Relaxed structures from a DFT study of the etch step (*O)SnF3 + HF(g) + H2O(g) → *OH + H2O(g) + SnF4(g) (HF breaking the last Sn-O back bond, with H2O as the proton's relay; once the site has reacted with 2 HF; Sn in place of the reacting Si atom; the site also has a dative bond to *OH) on α-cristobalite SiO2(101) with 4.9 single silanols per nm²

They can include metastable forms, forms that only their symmetry keeps from distorting, and reference structures, such as a clean host or a free molecule. Many lattices were held, and may come from another functional. Learned potentials proposed many of the starting structures, and made any amorphous part.

A slab (18 H, 63 O and 31 Si atoms), relaxed in r2SCAN+rVV10 with the first 40 atoms held:
112
Lattice="12.8567 0 0 -2.0524 12.6918 0 0 0 25" pbc="T T F"
H 7.08 2.814 6
H 3.353 5.987 6
H -0.375 9.16 6
H 8.755 12.333 6
H 1.73 0.184 6.474
H 10.859 3.357 6.474
H 7.132 6.53 6.474
H 3.405 9.703 6.474
O 5.86 1.102 7.332
O 2.133 4.275 7.332
O 11.262 7.448 7.332
O 7.535 10.621 7.332
Si 6.589 2.542 7.355
Si 2.862 5.715 7.355
Si -0.866 8.888 7.355
Si 8.264 12.061 7.355
Si 2.254 0.295 7.843
O 9.267 0.518 7.774
Si 11.383 3.467 7.843
O 5.539 3.691 7.774
Si 7.656 6.64 7.843
O 1.812 6.864 7.774
Si 3.929 9.813 7.843
O 10.941 10.037 7.774
O 0 2.816 7.898
O 9.129 5.989 7.898
O 5.402 9.162 7.898
O 1.675 12.335 7.898
Si 5.232 0.017 8.345
O 2.383 1.84 8.29
Si 1.505 3.19 8.345
O 11.512 5.013 8.29
Si 10.634 6.363 8.345
O 7.785 8.186 8.29
Si 6.907 9.536 8.345
O 4.058 11.358 8.29
O 7.806 2.577 8.414
O 4.078 5.75 8.414
O 0.351 8.923 8.414
O 9.481 12.096 8.414
Si 9.11 1.722 8.849
O 10.408 2.68 8.862
Si 5.378 4.891 8.852
O 6.679 5.848 8.865
Si 1.649 8.065 8.854
O 2.954 9.024 8.872
Si 10.777 11.238 8.851
O -0.77 12.187 8.867
O 5.277 0.631 9.846
O 1.522 3.837 9.82
O 10.664 7 9.825
O 6.899 10.143 9.841
O 8.94 1.147 10.343
O 5.18 4.296 10.34
O 10.55 10.663 10.342
O 1.444 7.496 10.35
O 0.059 2.162 11.221
O 9.149 5.358 11.212
Si 4.541 0.454 11.275
Si 0.832 3.586 11.252
Si 9.971 6.756 11.256
O 5.529 8.405 11.279
Si 6.275 9.842 11.299
O 1.814 11.664 11.276
O 3.414 1.607 11.468
H 4.327 10.979 11.489
O -0.191 4.792 11.571
O 8.971 7.978 11.581
O 5.251 11.027 11.751
Si 9.399 1.391 11.879
Si 5.643 4.454 11.884
Si 1.919 7.678 11.889
Si 11.055 10.867 11.866
O -0.321 10.246 12.029
O 10.858 0.75 12.142
O 7.127 3.86 12.111
O 3.386 7.05 12.101
O 9.543 2.96 12.241
O -1.673 12.43 12.25
O 5.741 6.002 12.318
O 2.053 9.247 12.281
Si 12.409 1.122 12.369
O 1.984 3.622 12.39
Si 8.66 4.306 12.353
O 11.116 6.755 12.399
Si 4.931 7.393 12.411
O 7.451 9.95 12.395
Si 1.204 10.621 12.366
O 5.53 0.55 12.545
H 6.447 0.88 12.549
H 5.984 12.476 12.592
Si 3.274 2.687 12.682
Si -0.413 5.895 12.74
O 8.266 0.708 12.82
O 4.593 3.619 12.789
O 0.855 6.901 12.827
Si 8.765 9.078 12.756
O 10.036 10.076 12.841
O -0.196 1.812 13.824
O 8.861 5.009 13.811
O 1.301 11.289 13.85
O 5.062 8.058 13.88
H 0.717 1.758 14.148
O 2.908 1.926 14.076
H 3.341 1.08 14.242
H 9.752 4.934 14.184
O -0.742 5.156 14.152
H 5.95 8.205 14.23
O 8.44 8.339 14.165
H -0.38 4.272 14.289
H 8.727 7.423 14.268
H 2.13 11.16 14.32

A slab (18 H, 63 O and 31 Si atoms), relaxed in r2SCAN+rVV10 with the first 40 atoms held:
112
Lattice="12.8567 0 0 -2.0524 12.6918 0 0 0 25" pbc="T T F"
H 7.08 2.814 6
H 3.353 5.987 6
H -0.375 9.16 6
H 8.755 12.333 6
H 1.73 0.184 6.474
H 10.859 3.357 6.474
H 7.132 6.53 6.474
H 3.405 9.703 6.474
O 5.86 1.102 7.332
O 2.133 4.275 7.332
O 11.262 7.448 7.332
O 7.535 10.621 7.332
Si 6.589 2.542 7.355
Si 2.862 5.715 7.355
Si -0.866 8.888 7.355
Si 8.264 12.061 7.355
Si 2.254 0.295 7.843
O 9.267 0.518 7.774
Si 11.383 3.467 7.843
O 5.539 3.691 7.774
Si 7.656 6.64 7.843
O 1.812 6.864 7.774
Si 3.929 9.813 7.843
O 10.941 10.037 7.774
O 0 2.816 7.898
O 9.129 5.989 7.898
O 5.402 9.162 7.898
O 1.675 12.335 7.898
Si 5.232 0.017 8.345
O 2.383 1.84 8.29
Si 1.505 3.19 8.345
O 11.512 5.013 8.29
Si 10.634 6.363 8.345
O 7.785 8.186 8.29
Si 6.907 9.536 8.345
O 4.058 11.358 8.29
O 7.806 2.577 8.414
O 4.078 5.75 8.414
O 0.351 8.923 8.414
O 9.481 12.096 8.414
Si 9.109 1.722 8.845
Si 5.38 4.892 8.849
Si 10.775 11.238 8.848
O 10.409 2.679 8.864
O 6.68 5.849 8.866
Si 1.65 8.066 8.857
O 2.956 9.02 8.868
O -0.771 12.185 8.868
O 5.274 0.624 9.847
O 1.532 3.811 9.835
O 10.668 6.998 9.825
O 6.907 10.155 9.838
O 8.931 1.143 10.336
O 5.195 4.296 10.339
O 10.511 10.67 10.334
O 1.45 7.505 10.359
O 0.089 2.102 11.225
O 9.206 5.304 11.204
Si 4.572 0.431 11.287
Si 0.855 3.531 11.269
Si 9.993 6.721 11.258
O 5.523 8.405 11.266
Si 6.273 9.838 11.286
O 1.798 11.668 11.323
O 3.446 1.595 11.485
O -0.17 4.732 11.605
O 8.966 7.916 11.599
O 5.229 11.037 11.664
Si 11.059 10.814 11.848
Si 9.418 1.349 11.865
Si 5.68 4.462 11.874
Si 1.927 7.676 11.9
O -0.324 10.169 11.926
O 10.878 0.689 12.082
O 7.159 3.856 12.104
O 3.398 7.047 12.103
H 4.424 10.799 12.138
O 9.563 2.908 12.263
O 5.772 6.009 12.308
O 2.042 9.235 12.33
O -1.648 12.369 12.288
Si 12.419 1.058 12.357
O 1.99 3.535 12.429
Si 8.699 4.269 12.353
O 11.146 6.727 12.391
Si 4.944 7.39 12.402
O 7.456 9.912 12.384
Si 1.17 10.599 12.375
O 5.569 0.579 12.547
H 6.516 0.81 12.514
H 6.038 12.41 12.557
Si 3.336 2.676 12.691
Si -0.39 5.863 12.748
O 8.308 0.639 12.812
O 4.627 3.643 12.791
O 0.88 6.861 12.828
Si 8.764 9.036 12.755
O 10.047 10.021 12.829
O -0.253 1.756 13.821
O 8.9 4.979 13.808
O 5.087 8.068 13.864
O 1.223 11.188 13.882
H 1.009 12.119 14.005
O 3.101 1.903 14.117
H 0.604 1.634 14.248
H 9.797 4.924 14.17
O -0.738 5.144 14.168
H 5.977 8.195 14.217
O 8.432 8.318 14.174
H -0.371 4.265 14.315
H 8.725 7.406 14.289
H 3.892 1.764 14.647

A slab (18 H, 63 O and 31 Si atoms), relaxed in r2SCAN+rVV10 with the first 40 atoms held:
112
Lattice="12.8567 0 0 -2.0524 12.6918 0 0 0 25" pbc="T T F"
H 7.08 2.814 6
H 3.353 5.987 6
H -0.375 9.16 6
H 8.755 12.333 6
H 1.73 0.184 6.474
H 10.859 3.357 6.474
H 7.132 6.53 6.474
H 3.405 9.703 6.474
O 5.86 1.102 7.332
O 2.133 4.275 7.332
O 11.262 7.448 7.332
O 7.535 10.621 7.332
Si 6.589 2.542 7.355
Si 2.862 5.715 7.355
Si -0.866 8.888 7.355
Si 8.264 12.061 7.355
Si 2.254 0.295 7.843
O 9.267 0.518 7.774
Si 11.383 3.467 7.843
O 5.539 3.691 7.774
Si 7.656 6.64 7.843
O 1.812 6.864 7.774
Si 3.929 9.813 7.843
O 10.941 10.037 7.774
O 0 2.816 7.898
O 9.129 5.989 7.898
O 5.402 9.162 7.898
O 1.675 12.335 7.898
Si 5.232 0.017 8.345
O 2.383 1.84 8.29
Si 1.505 3.19 8.345
O 11.512 5.013 8.29
Si 10.634 6.363 8.345
O 7.785 8.186 8.29
Si 6.907 9.536 8.345
O 4.058 11.358 8.29
O 7.806 2.577 8.414
O 4.078 5.75 8.414
O 0.351 8.923 8.414
O 9.481 12.096 8.414
Si 9.11 1.723 8.848
O 10.408 2.68 8.863
Si 5.378 4.893 8.852
O 6.679 5.849 8.863
Si 1.649 8.064 8.854
O 2.952 9.026 8.867
Si 10.778 11.237 8.853
O -0.772 12.188 8.863
O 1.511 3.849 9.814
O 10.65 7.016 9.819
O 6.918 10.153 9.833
O 5.302 0.584 9.869
O 8.93 1.142 10.341
O 5.185 4.299 10.339
O 1.443 7.488 10.346
O 10.559 10.664 10.346
H 4.845 11.584 10.841
O 0.023 2.208 11.224
Si 0.808 3.626 11.245
O 9.103 5.418 11.215
Si 9.942 6.805 11.249
Si 4.496 0.478 11.278
O 5.468 8.491 11.286
Si 6.249 9.907 11.281
O 1.677 11.741 11.279
O 3.432 1.7 11.41
O -0.207 4.843 11.552
O 8.954 8.042 11.563
O 5.253 11.159 11.606
Si 9.381 1.432 11.876
Si 5.629 4.506 11.885
Si 1.897 7.715 11.886
Si 11.024 10.897 11.881
O 7.107 3.91 12.146
O 3.361 7.092 12.133
O -0.371 10.262 12.114
O 10.834 0.791 12.162
O 9.525 3.007 12.189
O 2.014 9.289 12.234
O -1.698 12.469 12.224
O 5.729 6.066 12.267
Si 12.39 1.16 12.371
O 1.96 3.664 12.383
Si 8.645 4.351 12.354
O 11.086 6.796 12.394
Si 4.908 7.45 12.411
O 7.379 9.97 12.427
Si 1.167 10.656 12.378
O 5.461 0.57 12.571
H 6.376 0.903 12.588
H 5.981 12.531 12.607
Si 3.265 2.743 12.654
Si -0.438 5.939 12.727
O 8.238 0.771 12.824
O 4.567 3.694 12.795
O 0.825 6.946 12.825
Si 8.717 9.117 12.757
O 9.965 10.144 12.843
O -0.198 1.836 13.828
O 8.885 5.027 13.818
O 5.072 8.082 13.89
O 1.324 11.296 13.868
O 2.898 1.947 14.028
H 0.719 1.779 14.14
O -0.78 5.189 14.131
H 3.371 1.127 14.211
H 9.789 4.965 14.16
H 5.968 8.213 14.226
O 8.41 8.355 14.156
H 2.21 11.259 14.243
H -0.384 4.322 14.288
H 8.738 7.454 14.268

A slab (18 H, 63 O and 31 Si atoms), relaxed in r2SCAN+rVV10 with the first 40 atoms held:
112
Lattice="12.8567 0 0 -2.0524 12.6918 0 0 0 25" pbc="T T F"
H 7.08 2.814 6
H 3.353 5.987 6
H -0.375 9.16 6
H 8.755 12.333 6
H 1.73 0.184 6.474
H 10.859 3.357 6.474
H 7.132 6.53 6.474
H 3.405 9.703 6.474
O 5.86 1.102 7.332
O 2.133 4.275 7.332
O 11.262 7.448 7.332
O 7.535 10.621 7.332
Si 6.589 2.542 7.355
Si 2.862 5.715 7.355
Si -0.866 8.888 7.355
Si 8.264 12.061 7.355
Si 2.254 0.295 7.843
O 9.267 0.518 7.774
Si 11.383 3.467 7.843
O 5.539 3.691 7.774
Si 7.656 6.64 7.843
O 1.812 6.864 7.774
Si 3.929 9.813 7.843
O 10.941 10.037 7.774
O 0 2.816 7.898
O 9.129 5.989 7.898
O 5.402 9.162 7.898
O 1.675 12.335 7.898
Si 5.232 0.017 8.345
O 2.383 1.84 8.29
Si 1.505 3.19 8.345
O 11.512 5.013 8.29
Si 10.634 6.363 8.345
O 7.785 8.186 8.29
Si 6.907 9.536 8.345
O 4.058 11.358 8.29
O 7.806 2.577 8.414
O 4.078 5.75 8.414
O 0.351 8.923 8.414
O 9.481 12.096 8.414
Si 10.778 11.239 8.844
Si 9.11 1.721 8.85
O 10.408 2.68 8.862
Si 5.378 4.892 8.852
O 6.679 5.848 8.866
Si 1.647 8.065 8.851
O 2.955 9.023 8.874
O -0.768 12.186 8.867
O 5.291 0.621 9.848
O 1.541 3.834 9.82
O 10.648 6.989 9.832
O 6.903 10.145 9.843
O 8.949 1.129 10.339
O 5.171 4.303 10.34
O 1.418 7.505 10.347
O 10.549 10.655 10.327
O 0.094 2.126 11.192
Si 4.613 0.459 11.307
Si 0.858 3.553 11.25
O 9.201 5.324 11.261
Si 10.002 6.732 11.288
O 5.585 8.363 11.263
Si 6.333 9.8 11.314
H 4.407 10.986 11.434
O 1.96 11.635 11.367
O 3.432 1.556 11.5
O -0.174 4.745 11.582
O 9 7.942 11.651
Si -1.74 10.848 11.827
O 5.282 10.941 11.834
Si 9.438 1.352 11.87
Si 5.661 4.424 11.88
Si 1.94 7.639 11.872
O -0.256 10.213 11.923
O 3.418 7.008 11.989
O 10.904 0.709 12.106
O 7.144 3.813 12.052
O 9.563 2.915 12.247
O -1.605 12.407 12.226
Si 12.453 1.085 12.341
O 2.078 9.191 12.336
O 2.002 3.574 12.396
Si 8.667 4.255 12.367
O 5.763 5.964 12.355
O 11.18 6.737 12.396
Si 4.951 7.349 12.37
O 7.51 9.904 12.405
Si 1.25 10.584 12.372
O 5.617 0.677 12.539
H 6.574 0.87 12.541
H 6.062 12.404 12.612
Si 3.301 2.657 12.698
O 8.328 0.643 12.822
O 4.61 3.6 12.787
Si -0.373 5.852 12.751
O 0.915 6.837 12.829
Si 8.85 9.076 12.805
O 10.125 10.07 12.832
O -0.165 1.774 13.8
O 8.755 4.903 13.849
O 1.306 11.282 13.843
O 5.139 7.969 13.859
H 4.808 8.853 14.036
H 0.747 1.73 14.128
O 2.953 1.918 14.108
O -0.684 5.126 14.169
H 9.635 5.053 14.218
H 3.48 1.14 14.327
H -0.401 4.21 14.273
O 8.743 8.452 14.289
H 8.04 7.817 14.46
H 0.872 10.826 14.57

A slab (18 H, 63 O and 31 Si atoms), relaxed in r2SCAN+rVV10 with the first 40 atoms held:
112
Lattice="12.8567 0 0 -2.0524 12.6918 0 0 0 25" pbc="T T F"
H 7.08 2.814 6
H 3.353 5.987 6
H -0.375 9.16 6
H 8.755 12.333 6
H 1.73 0.184 6.474
H 10.859 3.357 6.474
H 7.132 6.53 6.474
H 3.405 9.703 6.474
O 5.86 1.102 7.332
O 2.133 4.275 7.332
O 11.262 7.448 7.332
O 7.535 10.621 7.332
Si 6.589 2.542 7.355
Si 2.862 5.715 7.355
Si -0.866 8.888 7.355
Si 8.264 12.061 7.355
Si 2.254 0.294 7.843
O 9.266 0.518 7.774
Si 11.383 3.467 7.843
O 5.539 3.691 7.774
Si 7.656 6.64 7.843
O 1.812 6.864 7.774
Si 3.929 9.813 7.843
O 10.942 10.037 7.774
O 0 2.816 7.898
O 9.129 5.989 7.898
O 5.402 9.162 7.898
O 1.675 12.335 7.898
Si 5.232 0.017 8.345
O 2.383 1.84 8.29
Si 1.505 3.19 8.345
O 11.512 5.013 8.29
Si 10.634 6.363 8.345
O 7.785 8.186 8.29
Si 6.907 9.536 8.345
O 4.058 11.358 8.29
O 7.806 2.577 8.414
O 4.078 5.75 8.414
O 0.351 8.923 8.414
O 9.48 12.096 8.414
Si 9.111 1.722 8.847
Si 10.777 11.239 8.846
O 10.409 2.68 8.862
Si 5.378 4.892 8.851
O 6.679 5.849 8.866
Si 1.648 8.066 8.851
O 2.954 9.019 8.869
O -0.771 12.188 8.868
O 5.262 0.623 9.844
O 1.545 3.841 9.819
O 10.668 7.016 9.818
O 6.908 10.137 9.849
O 8.965 1.144 10.347
O 5.186 4.3 10.342
O 1.425 7.497 10.346
O 10.536 10.664 10.333
O 0.114 2.151 11.219
O 9.135 5.424 11.22
Si 4.563 0.401 11.279
Si 0.874 3.581 11.257
Si 9.991 6.797 11.263
O 5.434 8.524 11.322
Si 6.283 9.905 11.324
O 1.748 11.66 11.273
O 3.547 1.628 11.545
O -0.162 4.769 11.589
O 9.02 8.03 11.608
Si 11.071 10.861 11.844
O 5.3 11.126 11.763
Si 9.473 1.448 11.856
Si 5.679 4.489 11.874
Si 1.92 7.659 11.878
O -0.334 10.166 11.985
O 9.618 3.03 12.13
O 7.155 3.865 12.091
O 3.388 7.018 12.055
H 5.817 11.897 12.091
O 10.905 0.772 12.159
O -1.611 12.424 12.216
Si 8.685 4.335 12.335
O 5.781 6.052 12.264
O 2.043 9.219 12.311
Si 1.18 10.587 12.34
Si 12.47 1.112 12.366
O 2.032 3.615 12.391
O 11.151 6.749 12.387
Si 4.921 7.41 12.386
O 7.458 9.903 12.43
O 5.635 0.431 12.511
H 4.023 12.257 12.581
Si 3.343 2.728 12.722
Si -0.395 5.88 12.748
O 8.393 0.733 12.848
H 7.487 1.087 12.816
O 4.638 3.69 12.824
O 0.88 6.876 12.837
Si 8.812 9.107 12.805
O 10.051 10.144 12.861
O -0.125 1.784 13.827
O 8.826 4.942 13.829
O 1.307 11.317 13.797
O 5.155 7.93 13.909
H 0.795 1.765 14.134
O 2.99 1.978 14.127
H 4.883 8.823 14.131
H 9.718 5.113 14.161
O -0.728 5.158 14.165
H 3.456 1.151 14.3
H -0.413 4.255 14.294
O 8.726 8.423 14.264
H 8.015 7.794 14.423
H 0.976 10.831 14.558

A slab (18 H, 63 O and 31 Si atoms), relaxed in r2SCAN+rVV10 with the first 40 atoms held:
112
Lattice="12.8567 0 0 -2.0524 12.6918 0 0 0 25" pbc="T T F"
H 7.08 2.814 6
H 3.353 5.987 6
H -0.375 9.16 6
H 8.755 12.333 6
H 1.73 0.184 6.474
H 10.859 3.357 6.474
H 7.132 6.53 6.474
H 3.405 9.703 6.474
O 5.86 1.102 7.332
O 2.133 4.275 7.332
O 11.262 7.448 7.332
O 7.535 10.621 7.332
Si 6.589 2.542 7.355
Si 2.862 5.715 7.355
Si -0.866 8.888 7.355
Si 8.264 12.061 7.355
Si 2.254 0.295 7.843
O 9.267 0.518 7.774
Si 11.383 3.467 7.843
O 5.539 3.691 7.774
Si 7.656 6.64 7.843
O 1.812 6.864 7.774
Si 3.929 9.813 7.843
O 10.941 10.037 7.774
O 0 2.816 7.898
O 9.129 5.989 7.898
O 5.402 9.162 7.898
O 1.675 12.335 7.898
Si 5.232 0.017 8.345
O 2.383 1.84 8.29
Si 1.505 3.19 8.345
O 11.512 5.013 8.29
Si 10.634 6.363 8.345
O 7.785 8.186 8.29
Si 6.907 9.536 8.345
O 4.058 11.358 8.29
O 7.806 2.577 8.414
O 4.078 5.75 8.414
O 0.351 8.923 8.414
O 9.481 12.096 8.414
Si 9.108 1.723 8.84
Si 1.648 8.066 8.85
O 10.408 2.677 8.867
Si 5.376 4.892 8.853
O 6.682 5.843 8.866
O 2.955 9.016 8.867
Si 10.782 11.238 8.851
O -0.773 12.195 8.864
O 5.29 0.642 9.841
O 1.53 3.854 9.811
O 10.641 7 9.828
O 6.916 10.139 9.842
O 8.933 1.133 10.338
O 5.168 4.299 10.342
O 1.411 7.5 10.342
O 10.597 10.67 10.35
Si 4.526 0.392 11.239
O 0.055 2.195 11.206
Si 0.847 3.61 11.244
O 1.747 11.637 11.181
O 9.11 5.439 11.282
Si 9.971 6.813 11.283
O 5.569 8.356 11.254
Si 6.252 9.829 11.287
O 3.418 1.564 11.461
O -0.173 4.81 11.577
O 9.012 8.063 11.613
O 5.076 10.875 11.668
Si 9.455 1.436 11.831
Si 5.64 4.419 11.886
Si 1.919 7.675 11.868
Si 11.082 10.904 11.879
O 3.389 7.031 12.02
H 5.374 11.749 11.955
O 9.584 3.009 12.137
O 7.131 3.819 12.074
O -0.321 10.25 12.132
O 10.885 0.779 12.175
O -1.625 12.478 12.218
O 2.052 9.233 12.286
Si 1.23 10.623 12.34
Si 12.448 1.156 12.364
O 2.012 3.613 12.369
Si 8.646 4.316 12.354
O 5.718 5.955 12.366
O 11.141 6.778 12.398
Si 4.931 7.359 12.367
O 7.412 9.95 12.41
O 5.504 0.446 12.54
H 6.398 0.821 12.516
Si 3.276 2.646 12.667
Si -0.399 5.911 12.749
O 8.303 0.698 12.753
O 4.613 3.549 12.789
O 0.882 6.899 12.835
Si 8.775 9.16 12.79
O 10.012 10.199 12.853
H 8.552 0.501 13.661
O -0.163 1.841 13.822
O 1.448 11.374 13.781
O 8.763 4.864 13.871
O 5.147 7.975 13.858
H 2.359 11.673 13.901
H 4.761 8.837 14.036
H 0.758 1.818 14.132
O 2.879 1.884 14.056
H 3.16 0.965 14.151
H 9.637 5.122 14.191
O -0.722 5.173 14.159
H -0.405 4.27 14.277
O 8.66 8.487 14.255
H 7.869 7.969 14.436
